Relaxed structures from a DFT study of these cases:
- bis(ethylcyclopentadienyl)ruthenium adsorbed on a full inhibitor layer of (dimethylamino)trimethylsilane (bound by SiMe3(NMe2) → SiC5H14N* + ½ H2; 2.0 per nm²) on bare Co(0001)
- the reaction Ru(EtCp)2 → C14H17Ru* + H* (by C-H scission; Ru(EtCp)2 = bis(ethylcyclopentadienyl)ruthenium) at a full inhibitor layer of (dimethylamino)trimethylsilane (bound by SiMe3(NMe2) → SiC5H14N* + ½ H2; 2.0 per nm²) on bare Co(0001)
- the reaction [C5H14NSi]* + Ru(EtCp)2 → EtCp* + [C5H14NSi]Ru(EtCp)* (Ru(EtCp)2 = bis(ethylcyclopentadienyl)ruthenium) at a full inhibitor layer of (dimethylamino)trimethylsilane (bound by SiMe3(NMe2) → SiC5H14N* + ½ H2; 2.0 per nm²) on bare Co(0001)
- bis(ethylcyclopentadienyl)ruthenium adsorbed on a full inhibitor layer of (dimethylamino)trimethylsilane (bound by SiMe3(NMe2) → SiC5H14N* + ½ H2; 2.0 per nm²), less one molecule per cell, on bare Co(0001)
- the reaction Ru(EtCp)2 → Ru(EtCp)* + EtCp* (Ru(EtCp)2 = bis(ethylcyclopentadienyl)ruthenium) at a full inhibitor layer of (dimethylamino)trimethylsilane (bound by SiMe3(NMe2) → SiC5H14N* + ½ H2; 2.0 per nm²), less one molecule per cell, on bare Co(0001)
- the reaction Ru(EtCp)2 → C14H17Ru* + H* (by C-H scission; Ru(EtCp)2 = bis(ethylcyclopentadienyl)ruthenium) at a full inhibitor layer of (dimethylamino)trimethylsilane (bound by SiMe3(NMe2) → SiC5H14N* + ½ H2; 2.0 per nm²), less one molecule per cell, on bare Co(0001)
- the reaction [C5H14NSi]* + Ru(EtCp)2 → EtCp* + [C5H14NSi]Ru(EtCp)* (Ru(EtCp)2 = bis(ethylcyclopentadienyl)ruthenium) at a full inhibitor layer of (dimethylamino)trimethylsilane (bound by SiMe3(NMe2) → SiC5H14N* + ½ H2; 2.0 per nm²), less one molecule per cell, on bare Co(0001)

They can include metastable forms and reference structures, such as a clean host or a free molecule. Learned potentials proposed many of the starting structures, and made any amorphous part.

A slab (C15Co112H42N3Si3, net moment 200.4 μB), relaxed in r2SCAN+rVV10 with the first 56 atoms held:
175
Lattice="13.0347 0 0 -6.5174 11.2884 0 0 0 25" pbc="T T F"
Co 3.724 0.537 6
Co 10.242 0.537 6
Co -0.466 1.344 6
Co 6.052 1.344 6
Co 1.862 2.15 6
Co 8.38 2.15 6
Co 4.19 2.957 6
Co 10.707 2.957 6
Co 0 3.763 6
Co 6.517 3.763 6
Co 2.328 4.569 6
Co 8.845 4.569 6
Co -1.862 5.375 6
Co 4.655 5.375 6
Co 0.465 6.182 6
Co 6.983 6.182 6
Co -3.724 6.988 6
Co 2.793 6.988 6
Co -1.397 7.794 6
Co 5.121 7.794 6
Co 0.931 8.601 6
Co 7.448 8.601 6
Co -3.259 9.407 6
Co 3.259 9.407 6
Co -0.931 10.213 6
Co 5.586 10.213 6
Co -5.121 11.02 6
Co 1.397 11.02 6
Co 5.121 0.269 8.001
Co 11.638 0.269 8.001
Co 0.931 1.075 8.001
Co 7.448 1.075 8.001
Co 3.259 1.881 8.001
Co 9.776 1.881 8.001
Co -0.931 2.688 8.001
Co 5.586 2.688 8.001
Co 1.397 3.494 8.001
Co 7.914 3.494 8.001
Co 3.724 4.3 8.001
Co 10.242 4.3 8.001
Co -0.465 5.107 8.001
Co 6.052 5.107 8.001
Co 1.862 5.913 8.001
Co 8.38 5.913 8.001
Co -2.328 6.719 8.001
Co 4.19 6.719 8.001
Co 0 7.526 8.001
Co 6.517 7.526 8.001
Co -4.19 8.332 8.001
Co 2.328 8.332 8.001
Co -1.862 9.138 8.001
Co 4.655 9.138 8.001
Co 0.466 9.945 8.001
Co 6.983 9.945 8.001
Co -3.724 10.751 8.001
Co 2.793 10.751 8.001
Co 10.249 0.545 10.044
Co -0.456 1.339 10.031
Co 8.377 2.157 10.048
Co 10.707 2.964 10.043
Co 6.524 3.768 10.042
Co 4.661 5.396 10.049
Co 6.994 6.19 10.042
Co -3.714 6.996 10.04
Co -1.386 7.807 10.035
Co 7.456 8.608 10.041
Co -5.105 11.027 10.049
Co 1.412 11.02 10.034
Co 3.745 0.546 10.107
Co 6.034 1.326 10.091
Co 1.878 2.168 10.064
Co 4.188 2.962 10.055
Co 0.008 3.768 10.082
Co 2.329 4.586 10.078
Co 8.854 4.575 10.053
Co -1.843 5.381 10.058
Co 0.473 6.18 10.086
Co 2.785 6.977 10.109
Co 5.117 7.808 10.102
Co 0.951 8.606 10.052
Co -3.252 9.431 10.061
Co 3.285 9.395 10.11
Co -0.931 10.246 10.094
Co 5.574 10.188 10.089
Co 0.907 1.086 11.948
Co -0.964 2.657 11.944
Co 3.77 4.324 11.949
Co -4.173 8.354 11.948
Co 2.786 10.797 11.95
Co 11.643 0.27 11.955
Co 7.459 1.086 11.954
Co 3.268 1.901 12.027
Co 9.773 1.895 11.969
Co 5.616 2.724 11.952
Co 1.42 3.488 12.016
Co 7.926 3.5 11.981
Co 10.24 4.3 11.976
Co -0.496 5.109 12.048
Co 6.065 5.129 11.958
Co 8.4 5.91 11.966
Co -2.336 6.719 11.954
Co 4.191 6.74 12.04
Co 6.573 7.525 11.956
Co 0.004 7.564 11.955
Co 2.343 8.321 12.04
Co -1.847 9.116 11.96
Co 0.486 9.951 11.965
Co 7.001 9.956 11.958
Co -3.725 10.768 12.036
Co 1.813 5.851 12.117
Co 5.149 0.251 12.253
Co 4.685 9.149 12.255
C 0.764 4.811 13.691
C 3.604 0.685 13.759
H -0.385 4.704 13.786
C 3.648 8.063 13.795
H 1.108 3.753 13.871
H 3.196 1.664 14.09
H 5.384 2.521 14.132
H 4.015 7.083 14.146
H 2.599 8.154 14.139
H 2.799 10.477 14.134
H -3.633 11.211 14.11
H 0.312 7.424 14.233
H 7.368 7.484 14.163
N 4.943 0.457 14.335
H -1.948 8.395 14.327
N 4.462 9.174 14.319
H -5.854 10.636 14.628
C 5.577 1.692 14.829
H 4.055 4.323 14.791
N 1.192 5.602 14.822
C 3.643 10.292 14.816
H 6.657 1.56 14.89
H 6.175 6.417 14.904
H -3.456 9.086 14.914
H 4.237 11.205 14.86
C 0.315 6.722 15.088
C 6.761 7.324 15.067
H 0.765 9.751 15.081
H -0.727 6.402 15.236
C -2.405 8.929 15.168
Si 5.76 8.82 15.512
H 1.568 2.38 15.557
C 6.835 10.336 15.625
Si -1.513 10.493 15.619
H 5.174 1.993 15.804
C 3.849 4.694 15.801
H 3.216 10.069 15.802
H 4.304 5.683 15.883
H 7.465 7.123 15.882
H 0.649 7.272 15.965
H -2.37 8.264 16.039
C 0.283 10.165 15.971
Si 2.022 4.787 16.143
H 6.321 11.19 16.07
H -5.322 10.119 16.241
H 0.821 11.071 16.257
C 1.327 3.062 16.376
H 0.237 3.087 16.468
H 4.353 4.04 16.517
H 3.198 0.398 16.838
H 0.388 9.444 16.786
H 4.085 7.789 17.034
C -2.374 11.215 17.122
C 4.916 8.489 17.156
H 1.731 2.624 17.294
H 4.745 0.671 17.646
H 4.526 9.395 17.623
C 1.742 5.755 17.719
H 2.111 6.781 17.657
H -2.607 10.42 17.835
H 5.623 8.033 17.853
H 0.685 5.793 17.995
H 2.281 5.267 18.535

A slab (C24Co112H46N2RuSi2, net moment 200.3 μB), relaxed in r2SCAN+rVV10 with the first 56 atoms held:
187
Lattice="13.0347 0 0 -6.5174 11.2884 0 0 0 27.5" pbc="T T F"
Co 3.724 0.537 6
Co 10.242 0.537 6
Co -0.466 1.344 6
Co 6.052 1.344 6
Co 1.862 2.15 6
Co 8.38 2.15 6
Co 4.19 2.957 6
Co 10.707 2.957 6
Co 0 3.763 6
Co 6.517 3.763 6
Co 2.328 4.569 6
Co 8.845 4.569 6
Co -1.862 5.375 6
Co 4.655 5.375 6
Co 0.465 6.182 6
Co 6.983 6.182 6
Co -3.724 6.988 6
Co 2.793 6.988 6
Co -1.397 7.794 6
Co 5.121 7.794 6
Co 0.931 8.601 6
Co 7.448 8.601 6
Co -3.259 9.407 6
Co 3.259 9.407 6
Co -0.931 10.213 6
Co 5.586 10.213 6
Co -5.121 11.02 6
Co 1.397 11.02 6
Co 5.121 0.269 8.001
Co 11.638 0.269 8.001
Co 0.931 1.075 8.001
Co 7.448 1.075 8.001
Co 3.259 1.881 8.001
Co 9.776 1.881 8.001
Co -0.931 2.688 8.001
Co 5.586 2.688 8.001
Co 1.397 3.494 8.001
Co 7.914 3.494 8.001
Co 3.724 4.3 8.001
Co 10.242 4.3 8.001
Co -0.465 5.107 8.001
Co 6.052 5.107 8.001
Co 1.862 5.913 8.001
Co 8.38 5.913 8.001
Co -2.328 6.719 8.001
Co 4.19 6.719 8.001
Co 0 7.526 8.001
Co 6.517 7.526 8.001
Co -4.19 8.332 8.001
Co 2.328 8.332 8.001
Co -1.862 9.138 8.001
Co 4.655 9.138 8.001
Co 0.466 9.945 8.001
Co 6.983 9.945 8.001
Co -3.724 10.751 8.001
Co 2.793 10.751 8.001
Co 10.254 0.548 10.047
Co -0.456 1.346 10.045
Co 6.524 3.765 10.044
Co 2.333 4.576 10.044
Co 0.467 6.19 10.047
Co 6.994 6.185 10.04
Co -1.384 7.811 10.045
Co 7.461 8.606 10.045
Co 1.415 11.024 10.04
Co 3.746 0.546 10.116
Co 6.037 1.33 10.101
Co 1.877 2.152 10.057
Co 8.382 2.157 10.05
Co 4.188 2.961 10.062
Co 10.717 2.965 10.055
Co 0.006 3.766 10.056
Co 8.856 4.573 10.053
Co -1.856 5.384 10.054
Co 4.66 5.398 10.057
Co -3.711 6.997 10.051
Co 2.797 6.998 10.08
Co 5.121 7.813 10.108
Co 0.954 8.614 10.061
Co -3.247 9.429 10.072
Co 3.292 9.405 10.112
Co -0.931 10.249 10.099
Co 5.578 10.193 10.099
Co -5.104 11.023 10.058
Co 11.647 0.273 11.969
Co 0.904 1.081 11.955
Co 7.467 1.082 11.965
Co 3.24 1.903 12.032
Co 9.786 1.894 11.967
Co -0.934 2.7 11.983
Co 5.604 2.731 11.96
Co 1.396 3.499 11.963
Co 7.931 3.5 11.976
Co 3.724 4.317 11.959
Co 10.248 4.305 11.98
Co -0.473 5.112 11.975
Co 6.057 5.122 11.958
Co 1.832 5.888 11.957
Co 8.401 5.91 11.966
Co -2.322 6.714 11.973
Co 4.177 6.724 12.037
Co 0.016 7.53 11.963
Co 6.576 7.511 11.953
Co -4.171 8.34 11.962
Co 2.341 8.345 12.047
Co -1.837 9.115 11.978
Co 7.004 9.947 11.973
Co 0.484 9.951 11.97
Co -3.717 10.762 12.046
Co 2.799 10.792 11.958
Co 5.151 0.278 12.265
Co 4.71 9.121 12.273
C 3.575 0.683 13.767
C 3.62 8.019 13.766
H 3.102 1.634 14.091
H 5.214 2.661 14.086
H 3.885 6.979 14.051
H 2.583 8.187 14.124
H -3.603 11.167 14.14
H 6.808 6.47 14.25
H 3.198 10.601 14.199
N 4.936 0.567 14.32
H -1.458 8.448 14.333
H 0.658 3.761 14.429
N 4.553 8.981 14.366
H 9.844 1.774 14.641
H -5.357 9.506 14.589
H 10.106 4.447 14.695
C 5.45 1.862 14.809
H 1.393 5.987 14.823
H -3.083 8.966 14.797
H 0.449 1.136 14.862
H 6.532 1.823 14.927
H 0.957 10.11 14.902
C 3.888 10.166 14.934
C -2.041 8.945 15.119
H 5.446 5.867 15.201
H -0.321 6.07 15.191
C 6.27 6.585 15.199
H 4.63 10.931 15.177
C 0.637 3.29 15.405
C 9.924 2.379 15.535
C 0.52 1.887 15.639
C 10.067 3.798 15.562
C 0.675 6.252 15.606
Si 5.747 8.332 15.556
C 7.211 9.471 15.581
Si -1.339 10.597 15.584
H 4.974 2.149 15.756
H 0.774 7.323 15.798
H 3.308 9.91 15.827
C 0.495 10.441 15.838
H 6.937 10.487 15.865
H 6.965 6.293 15.994
H -1.985 8.306 16.008
H 7.495 0.084 16.143
H -5.079 9.109 16.297
Ru -1.215 2.897 16.5
H 0.703 9.689 16.605
C 0.698 3.965 16.665
H -2.101 6.176 16.746
H 3.267 0.221 16.884
C 9.913 1.914 16.887
C 10.136 4.226 16.927
C 0.911 5.433 16.868
C 0.507 1.68 17.054
C -2.229 11.193 17.121
H 9.818 0.887 17.208
H 1.941 5.591 17.215
H 9.251 6.136 17.213
H 3.931 7.823 17.186
C 4.901 8.326 17.229
C -2.815 5.648 17.386
H 0.436 0.732 17.566
H 4.79 0.739 17.613
H 4.744 9.33 17.629
C 0.612 2.96 17.683
C 10.04 3.052 17.744
H 0.266 5.788 17.678
H -2.299 10.377 17.845
H 5.521 7.778 17.943
H 0.637 3.141 18.749
H 10.062 3.027 18.823
C -2.426 5.808 18.85
H -1.494 5.282 19.065
H -2.293 6.86 19.107
H 9.839 5.401 19.509

A slab (C10Co112H28N2Si2, net moment 200.3 μB), relaxed in r2SCAN+rVV10 with the first 56 atoms held:
154
Lattice="13.0347 0 0 -6.5174 11.2884 0 0 0 25" pbc="T T F"
Co 3.724 0.537 6
Co 10.242 0.537 6
Co -0.466 1.344 6
Co 6.052 1.344 6
Co 1.862 2.15 6
Co 8.38 2.15 6
Co 4.19 2.957 6
Co 10.707 2.957 6
Co 0 3.763 6
Co 6.517 3.763 6
Co 2.328 4.569 6
Co 8.845 4.569 6
Co -1.862 5.375 6
Co 4.655 5.375 6
Co 0.465 6.182 6
Co 6.983 6.182 6
Co -3.724 6.988 6
Co 2.793 6.988 6
Co -1.397 7.794 6
Co 5.121 7.794 6
Co 0.931 8.601 6
Co 7.448 8.601 6
Co -3.259 9.407 6
Co 3.259 9.407 6
Co -0.931 10.213 6
Co 5.586 10.213 6
Co -5.121 11.02 6
Co 1.397 11.02 6
Co 5.121 0.269 8.001
Co 11.638 0.269 8.001
Co 0.931 1.075 8.001
Co 7.448 1.075 8.001
Co 3.259 1.881 8.001
Co 9.776 1.881 8.001
Co -0.931 2.688 8.001
Co 5.586 2.688 8.001
Co 1.397 3.494 8.001
Co 7.914 3.494 8.001
Co 3.724 4.3 8.001
Co 10.242 4.3 8.001
Co -0.465 5.107 8.001
Co 6.052 5.107 8.001
Co 1.862 5.913 8.001
Co 8.38 5.913 8.001
Co -2.328 6.719 8.001
Co 4.19 6.719 8.001
Co 0 7.526 8.001
Co 6.517 7.526 8.001
Co -4.19 8.332 8.001
Co 2.328 8.332 8.001
Co -1.862 9.138 8.001
Co 4.655 9.138 8.001
Co 0.466 9.945 8.001
Co 6.983 9.945 8.001
Co -3.724 10.751 8.001
Co 2.793 10.751 8.001
Co 10.251 0.551 10.046
Co -0.456 1.349 10.045
Co 6.524 3.766 10.042
Co 2.333 4.576 10.048
Co 6.993 6.187 10.042
Co -3.711 6.995 10.047
Co -1.383 7.809 10.044
Co 7.459 8.606 10.043
Co 1.412 11.022 10.038
Co 3.746 0.548 10.113
Co 6.035 1.329 10.097
Co 1.878 2.155 10.061
Co 8.381 2.157 10.052
Co 4.187 2.963 10.064
Co 10.716 2.966 10.059
Co 0.008 3.768 10.06
Co 8.856 4.572 10.056
Co -1.854 5.381 10.058
Co 4.659 5.399 10.058
Co 0.469 6.189 10.052
Co 2.799 6.996 10.081
Co 5.124 7.813 10.107
Co 0.954 8.611 10.061
Co -3.248 9.429 10.065
Co 3.29 9.403 10.113
Co -0.932 10.248 10.098
Co 5.577 10.196 10.092
Co -5.105 11.026 10.052
Co 11.645 0.281 11.962
Co 0.904 1.088 11.955
Co 7.461 1.083 11.961
Co 3.248 1.906 12.036
Co 9.785 1.901 11.975
Co -0.929 2.701 11.986
Co 5.606 2.727 11.959
Co 1.398 3.5 11.975
Co 7.929 3.499 11.98
Co 3.729 4.319 11.964
Co 10.249 4.303 11.991
Co -0.468 5.11 11.987
Co 6.055 5.118 11.956
Co 1.838 5.885 11.964
Co 8.399 5.907 11.965
Co -2.323 6.712 11.969
Co 4.191 6.735 12.041
Co 0.014 7.526 11.967
Co 6.574 7.516 11.961
Co -4.173 8.343 11.951
Co 2.337 8.328 12.046
Co -1.842 9.11 11.971
Co 0.48 9.946 11.969
Co 7 9.953 11.963
Co -3.723 10.761 12.033
Co 2.789 10.797 11.952
Co 5.144 0.264 12.261
Co 4.694 9.146 12.253
C 3.563 0.657 13.755
C 3.632 8.05 13.77
H 3.115 1.614 14.095
H 5.299 2.548 14.144
H 3.968 7.053 14.114
H 2.578 8.161 14.103
H 2.875 10.508 14.131
H -3.648 11.152 14.091
H 7.213 7.142 14.233
N 4.905 0.472 14.332
H -1.88 8.356 14.272
N 4.472 9.124 14.322
H -5.631 10.257 14.64
H 0.76 9.741 14.813
C 3.689 10.263 14.828
C 5.465 1.731 14.861
H -3.407 9.017 14.868
H 4.325 11.144 14.916
H 6.54 1.63 15.007
H 5.934 6.233 15.045
C 6.6 7.094 15.142
C -2.35 8.889 15.109
Si 5.732 8.685 15.533
C 6.94 10.097 15.62
Si -1.457 10.452 15.561
H 4.979 2.025 15.8
H 3.226 10.031 15.793
C 0.354 10.098 15.764
H 6.482 11.038 15.928
H 7.289 6.886 15.969
H -2.285 8.221 15.976
H 0.929 10.971 16.076
H -5.304 9.856 16.336
H 0.502 9.311 16.509
H 3.308 0.228 16.968
H 4.011 7.775 17.082
C -2.214 11.102 17.148
C 4.861 8.457 17.177
H 4.907 0.585 17.628
H 4.498 9.391 17.608
H 5.555 8.012 17.894
H -2.326 10.281 17.86

A slab (C24Co112H46N2RuSi2, net moment 200.6 μB), relaxed in r2SCAN+rVV10 with the first 56 atoms held:
187
Lattice="13.0347 0 0 -6.5174 11.2884 0 0 0 27.5" pbc="T T F"
Co 3.724 0.537 6
Co 10.242 0.537 6
Co -0.466 1.344 6
Co 6.052 1.344 6
Co 1.862 2.15 6
Co 8.38 2.15 6
Co 4.19 2.957 6
Co 10.707 2.957 6
Co 0 3.763 6
Co 6.517 3.763 6
Co 2.328 4.569 6
Co 8.845 4.569 6
Co -1.862 5.375 6
Co 4.655 5.375 6
Co 0.465 6.182 6
Co 6.983 6.182 6
Co -3.724 6.988 6
Co 2.793 6.988 6
Co -1.397 7.794 6
Co 5.121 7.794 6
Co 0.931 8.601 6
Co 7.448 8.601 6
Co -3.259 9.407 6
Co 3.259 9.407 6
Co -0.931 10.213 6
Co 5.586 10.213 6
Co -5.121 11.02 6
Co 1.397 11.02 6
Co 5.121 0.269 8.001
Co 11.638 0.269 8.001
Co 0.931 1.075 8.001
Co 7.448 1.075 8.001
Co 3.259 1.881 8.001
Co 9.776 1.881 8.001
Co -0.931 2.688 8.001
Co 5.586 2.688 8.001
Co 1.397 3.494 8.001
Co 7.914 3.494 8.001
Co 3.724 4.3 8.001
Co 10.242 4.3 8.001
Co -0.465 5.107 8.001
Co 6.052 5.107 8.001
Co 1.862 5.913 8.001
Co 8.38 5.913 8.001
Co -2.328 6.719 8.001
Co 4.19 6.719 8.001
Co 0 7.526 8.001
Co 6.517 7.526 8.001
Co -4.19 8.332 8.001
Co 2.328 8.332 8.001
Co -1.862 9.138 8.001
Co 4.655 9.138 8.001
Co 0.466 9.945 8.001
Co 6.983 9.945 8.001
Co -3.724 10.751 8.001
Co 2.793 10.751 8.001
Co 10.248 0.551 10.016
Co 8.379 2.158 10.035
Co 4.186 2.931 10.014
Co 6.518 3.774 10.037
Co 2.304 4.578 10.043
Co 4.672 5.431 10.011
Co 6.999 6.189 10.041
Co -3.711 7 10.042
Co -1.383 7.798 10.042
Co 7.457 8.605 10.043
Co -5.109 11.034 10.045
Co 1.405 11.013 10.024
Co 3.74 0.544 10.12
Co 6.031 1.324 10.085
Co -0.461 1.37 10.058
Co 1.886 2.167 10.078
Co 10.725 2.981 10.107
Co -0.002 3.746 10.105
Co 8.872 4.573 10.079
Co -1.859 5.362 10.083
Co 0.469 6.179 10.058
Co 2.801 6.974 10.117
Co 5.12 7.812 10.127
Co 0.956 8.597 10.057
Co -3.25 9.43 10.062
Co 3.288 9.393 10.092
Co -0.933 10.238 10.085
Co 5.582 10.192 10.068
Co 3.795 4.316 11.825
Co 11.665 0.253 11.91
Co 0.913 1.1 11.948
Co 7.439 1.072 11.926
Co 5.599 2.723 11.949
Co 2.78 10.776 11.911
Co 9.766 1.844 11.951
Co 7.893 3.509 11.951
Co -0.465 5.12 11.986
Co 6.043 5.136 11.974
Co 8.388 5.937 11.959
Co -2.322 6.706 11.965
Co 0.013 7.53 11.969
Co 6.563 7.531 11.968
Co 2.342 8.333 12.04
Co -4.173 8.35 11.951
Co -1.846 9.105 11.96
Co 0.476 9.935 11.957
Co 7.015 9.96 11.953
Co -3.717 10.775 12.033
Co 3.252 1.95 12.083
Co 1.401 3.503 12.058
Co 1.83 5.885 12.058
Co 4.183 6.711 12.136
Co 5.138 0.241 12.225
Co -0.946 2.701 12.152
Co 10.185 4.306 12.155
Co 4.678 9.161 12.236
H 9.74 1.655 13.721
C 3.64 0.601 13.757
C 10.28 2.645 13.809
C 3.673 8.219 13.78
Ru 3.048 4.528 13.948
H 3.214 1.571 14.076
H 4.031 7.229 14.111
H 2.613 8.299 14.101
H 2.889 10.684 14.095
H -3.572 11.111 14.118
H 5.325 2.498 14.217
H 8.391 3.794 14.182
C 9.481 3.788 14.224
N 4.994 0.401 14.31
H 7.213 7.322 14.304
N 4.48 9.305 14.334
H -1.733 8.258 14.35
H -5.695 10.534 14.477
H -0.787 1.907 14.6
C -1.534 2.691 14.576
H 6.746 1.53 14.663
H -3.289 9 14.725
C 5.666 1.627 14.79
C 3.675 10.43 14.823
H 0.86 9.795 14.887
H 10.821 0.022 14.967
H -0.182 5.934 14.989
H 5.861 6.475 15.059
H 0.984 7.235 15.052
C -2.273 8.85 15.1
C 10.208 4.475 15.228
C 6.564 7.302 15.19
H 0.811 3.322 15.33
C -1.619 3.804 15.428
H 9.256 6.364 15.4
C 1.693 3.899 15.539
Si 5.766 8.937 15.527
C 6.995 10.334 15.499
C 1.781 5.331 15.567
C 0.665 6.321 15.562
Si -1.399 10.416 15.562
H 5.448 1.831 15.846
C 2.986 3.359 15.799
C 3.153 5.647 15.834
C 0.416 10.135 15.829
H 3.174 10.18 15.764
H 3.22 2.31 15.879
H -6.455 11.26 15.905
C 3.899 4.44 15.972
H 3.539 6.646 15.954
H 7.197 7.069 16.049
H -2.349 8.24 16.004
C 9.69 5.6 16.053
H -5.17 10.065 16.107
H 0.932 11.046 16.139
H -0.883 4.1 16.16
H 4.957 4.36 16.174
H 7.781 4.684 16.552
H -2.516 6.069 16.59
H 0.595 9.37 16.587
H 3.263 0.085 16.92
C 0.249 6.643 17.002
H -0.568 7.365 17.026
C 8.644 5.117 17.064
C -2.224 11.064 17.118
C 4.985 8.887 17.235
H 4.093 8.258 17.287
H -0.079 5.744 17.529
H 4.813 0.615 17.582
H 1.089 7.06 17.563
H 4.711 9.883 17.588
H 9.07 4.349 17.712
H 8.287 5.934 17.696
H 5.71 8.477 17.944
H -2.268 10.261 17.86

A slab (C24Co112H46N2RuSi2, net moment 200.4 μB), relaxed in r2SCAN+rVV10 with the first 56 atoms held:
187
Lattice="13.0347 0 0 -6.5174 11.2884 0 0 0 27.5" pbc="T T F"
Co 3.724 0.537 6
Co 10.242 0.537 6
Co -0.466 1.344 6
Co 6.052 1.344 6
Co 1.862 2.15 6
Co 8.38 2.15 6
Co 4.19 2.957 6
Co 10.707 2.957 6
Co 0 3.763 6
Co 6.517 3.763 6
Co 2.328 4.569 6
Co 8.845 4.569 6
Co -1.862 5.375 6
Co 4.655 5.375 6
Co 0.465 6.182 6
Co 6.983 6.182 6
Co -3.724 6.988 6
Co 2.793 6.988 6
Co -1.397 7.794 6
Co 5.121 7.794 6
Co 0.931 8.601 6
Co 7.448 8.601 6
Co -3.259 9.407 6
Co 3.259 9.407 6
Co -0.931 10.213 6
Co 5.586 10.213 6
Co -5.121 11.02 6
Co 1.397 11.02 6
Co 5.121 0.269 8.001
Co 11.638 0.269 8.001
Co 0.931 1.075 8.001
Co 7.448 1.075 8.001
Co 3.259 1.881 8.001
Co 9.776 1.881 8.001
Co -0.931 2.688 8.001
Co 5.586 2.688 8.001
Co 1.397 3.494 8.001
Co 7.914 3.494 8.001
Co 3.724 4.3 8.001
Co 10.242 4.3 8.001
Co -0.465 5.107 8.001
Co 6.052 5.107 8.001
Co 1.862 5.913 8.001
Co 8.38 5.913 8.001
Co -2.328 6.719 8.001
Co 4.19 6.719 8.001
Co 0 7.526 8.001
Co 6.517 7.526 8.001
Co -4.19 8.332 8.001
Co 2.328 8.332 8.001
Co -1.862 9.138 8.001
Co 4.655 9.138 8.001
Co 0.466 9.945 8.001
Co 6.983 9.945 8.001
Co -3.724 10.751 8.001
Co 2.793 10.751 8.001
Co 10.247 0.562 10.035
Co -0.457 1.356 10.035
Co 1.893 2.13 10.021
Co -0.019 3.785 10.033
Co 6.993 6.182 10.034
Co -3.709 6.99 10.039
Co -1.373 7.81 10.03
Co 7.463 8.602 10.038
Co -5.104 11.015 10.049
Co 1.409 11.024 10.027
Co 3.752 0.542 10.113
Co 6.035 1.33 10.096
Co 8.377 2.164 10.064
Co 4.171 2.97 10.072
Co 10.687 2.967 10.105
Co 6.536 3.762 10.055
Co 8.856 4.55 10.101
Co 2.334 4.582 10.079
Co -1.865 5.367 10.069
Co 4.654 5.386 10.059
Co 0.465 6.178 10.056
Co 2.795 6.995 10.063
Co 5.126 7.809 10.094
Co 0.956 8.611 10.051
Co -3.245 9.426 10.056
Co 3.297 9.399 10.086
Co -0.93 10.247 10.089
Co 5.581 10.193 10.084
Co 11.648 0.256 11.933
Co 0.895 1.06 11.946
Co 5.58 2.731 11.942
Co 1.338 3.404 11.913
Co 6.057 5.118 11.946
Co -2.287 6.738 11.935
Co 6.57 7.518 11.946
Co -4.171 8.348 11.939
Co 2.792 10.761 11.911
Co 7.459 1.068 11.967
Co 9.794 1.848 12.03
Co 3.226 1.919 12.044
Co -0.938 2.696 11.999
Co -0.4 5.118 12.029
Co 1.859 5.934 12.026
Co 8.403 5.939 11.963
Co 4.19 6.73 12.004
Co 0.027 7.532 11.961
Co 2.337 8.356 12.027
Co -1.838 9.121 11.958
Co 7.008 9.94 11.963
Co 0.476 9.951 11.956
Co -3.711 10.757 12.027
Co 7.917 3.498 12.096
Co 3.718 4.331 12.072
Co 10.293 4.379 12.11
Co 5.137 0.277 12.259
Co 4.699 9.143 12.251
C 3.64 8.059 13.716
C 3.557 0.592 13.75
Ru 1.858 4.365 13.897
C 8.753 2.238 13.951
C 10.209 2.241 13.988
H 3.964 7.038 13.992
H 2.575 8.141 14.039
H 3.082 1.544 14.053
C 8.29 3.61 14.102
C 10.627 3.635 14.082
H 3.06 10.634 14.148
H -3.645 11.079 14.089
H 5.236 2.553 14.185
C 9.468 4.465 14.162
H 8.165 1.376 14.26
H 6.439 6.501 14.341
H -1.677 8.396 14.285
N 4.891 0.472 14.367
H 10.8 1.441 14.411
H -1.43 3.941 14.433
N 4.468 9.07 14.378
H 8.649 6.424 14.52
H -5.403 9.583 14.507
H 7.359 3.877 14.591
H -2.65 6.337 14.575
H -3.26 8.976 14.802
C 5.347 1.752 14.93
C 9.479 5.795 14.857
H 0.838 9.915 14.871
C 3.693 10.185 14.927
C -2.217 8.886 15.105
H 6.395 1.687 15.215
H 4.374 10.953 15.296
C 6.12 6.759 15.358
H 0.328 7.251 15.37
H -0.899 6.019 15.545
C 7.135 9.699 15.478
H 4.233 4.16 15.638
H 5.273 6.119 15.615
Si 5.682 8.547 15.589
Si -1.421 10.479 15.597
H -6.2 10.747 15.567
C 3.166 4.303 15.696
C 2.489 5.555 15.71
H 2.942 6.533 15.674
H 3.045 9.858 15.745
H 4.755 2.033 15.808
C 2.179 3.275 15.813
C 1.088 5.316 15.784
C 0.404 10.228 15.827
H 2.36 2.212 15.858
C 0.902 3.897 15.861
H -0.045 3.386 15.957
C 0.049 6.369 15.955
H 6.933 6.517 16.046
H -2.179 8.214 15.967
H 0.929 11.125 16.165
H -5.175 9.484 16.269
C 9.425 5.612 16.377
H 0.59 9.439 16.561
H 8.543 5.04 16.672
H -2.731 5.066 16.731
H -3.641 6.576 16.892
H 3.242 0.059 17.013
C -2.234 11.059 17.185
C 4.92 8.678 17.299
C -0.115 6.734 17.434
H 3.98 8.122 17.37
H -0.879 7.502 17.576
H 4.73 9.705 17.614
H 4.793 0.613 17.656
H 0.824 7.108 17.847
H -2.243 10.237 17.907
H -0.407 5.859 18.018
H 5.61 8.234 18.022
